Relaxed crystal structures

Hg3I (Cmmm), relaxed in r2SCAN+rVV10:
{"group": "Cmmm", "cell": {"a": 6.607, "b": 8.974, "c": 4.168}, "sites": [["Hg", "2a", 0, 0, 0], ["Hg", "4j", 0, 0.2235, 0.5], ["I", "2b", 0.5, 0, 0]]}

Hg3I (P-62m), relaxed in r2SCAN+rVV10:
{"group": "P-62m", "cell": {"a": 5.083, "c": 5.913}, "sites": [["Hg", "3g", 0.3405, 0, 0.5], ["I", "1a", 0, 0, 0]]}

Hg4I (P6/mmm), relaxed in r2SCAN+rVV10:
{"group": "P6/mmm", "cell": {"a": 5.829, "c": 5.461}, "sites": [["Hg", "4h", "1/3", "2/3", 0.2501], ["I", "1a", 0, 0, 0]]}

Hg3I (Fdd2), relaxed in r2SCAN+rVV10:
{"group": "Fdd2", "cell": {"a": 14.276, "b": 7.082, "c": 9.878}, "sites": [["Hg", "8a", 0, 0, 0], ["Hg", "16b", 0.1617, 0.1785, -0.0835], ["I", "8a", 0, 0, 0.3146]]}

Hg3I (I4/mmm), relaxed in r2SCAN+rVV10:
{"group": "I4/mmm", "cell": {"a": 3.99, "c": 30.838}, "sites": [["Hg", "4e", 0, 0, 0.0431], ["Hg", "4e", 0, 0, 0.1701], ["Hg", "4e", 0, 0, 0.2817], ["I", "4e", 0, 0, 0.4121]]}

Hg3I (I41/amd), no spin, relaxed in r2SCAN+rVV10:
{"group": "I4_1/amd", "origin": 1, "cell": {"a": 5.968, "c": 26.863}, "sites": [["Hg", "8e", 0, 0, 0.054], ["Hg", "8e", 0, 0, 0.1613], ["Hg", "8e", 0, 0, 0.2708], ["I", "8e", 0, 0, 0.4213]]}

HgI4 (P-4m2), relaxed in r2SCAN+rVV10:
{"group": "P-4m2", "cell": {"a": 4.495, "c": 10.698}, "sites": [["Hg", "1a", 0, 0, 0], ["I", "2g", 0, 0.5, 0.1609], ["I", "1c", 0.5, 0.5, 0.5], ["I", "1d", 0, 0, 0.5]]}

HgI4 (P-4m2), relaxed in r2SCAN:
{"group": "P-4m2", "cell": {"a": 4.531, "c": 11.203}, "sites": [["Hg", "1a", 0, 0, 0], ["I", "2g", 0, 0.5, 0.1535], ["I", "1c", 0.5, 0.5, 0.5], ["I", "1d", 0, 0, 0.5]]}

HgI4 (Cmcm), relaxed in r2SCAN+rVV10:
{"group": "Cmcm", "cell": {"a": 4.598, "b": 40.656, "c": 4.417}, "sites": [["Hg", "4c", 0, 0.1779, 0.25], ["I", "4c", 0, 0.8655, 0.25], ["I", "4c", 0, 0.7187, 0.25], ["I", "4c", 0, 0.0457, 0.25], ["I", "4c", 0, 0.4546, 0.25]]}

HgI4 (C222), relaxed in r2SCAN+rVV10:
{"group": "C222", "cell": {"a": 5.826, "b": 7.175, "c": 10.509}, "sites": [["Hg", "2a", 0, 0, 0], ["I", "4k", 0.25, 0.25, 0.1588], ["I", "2c", 0.5, 0, 0.5], ["I", "2d", 0, 0, 0.5]]}

HgI4 (C2/c), relaxed in r2SCAN+rVV10:
{"group": "C2/c", "cell": {"a": 4.609, "b": 40.56, "c": 4.55, "beta": 99.22}, "sites": [["Hg", "4e", 0, 0.1759, 0.25], ["I", "4e", 0, 0.8661, 0.25], ["I", "4e", 0, 0.7169, 0.25], ["I", "4e", 0, 0.046, 0.25], ["I", "4e", 0, 0.4552, 0.25]]}

HgI4 (C2/c), no spin, relaxed in r2SCAN+rVV10:
{"group": "C2/c", "cell": {"a": 4.609, "b": 40.56, "c": 4.55, "beta": 99.22}, "sites": [["Hg", "4e", 0, 0.1759, 0.25], ["I", "4e", 0, 0.046, 0.25], ["I", "4e", 0, 0.4552, 0.25], ["I", "4e", 0, 0.7169, 0.25], ["I", "4e", 0, 0.8661, 0.25]]}

HgI4 (C2/c), no spin, relaxed in r2SCAN+rVV10:
{"group": "C2/c", "cell": {"a": 13.852, "b": 40.349, "c": 4.538, "beta": 96.6}, "sites": [["Hg", "4e", 0, 0.1773, 0.25], ["Hg", "8f", 0.3337, 0.1768, 0.2597], ["I", "4e", 0, 0.865, 0.25], ["I", "8f", 0.3327, 0.8655, 0.258], ["I", "4e", 0, 0.7178, 0.25], ["I", "8f", 0.333, 0.718, 0.2487], ["I", "4e", 0, 0.0459, 0.25], ["I", "8f", 0.3404, 0.046, 0.2757], ["I", "4e", 0, 0.4542, 0.25], ["I", "8f", 0.1601, 0.0452, 0.722]]}
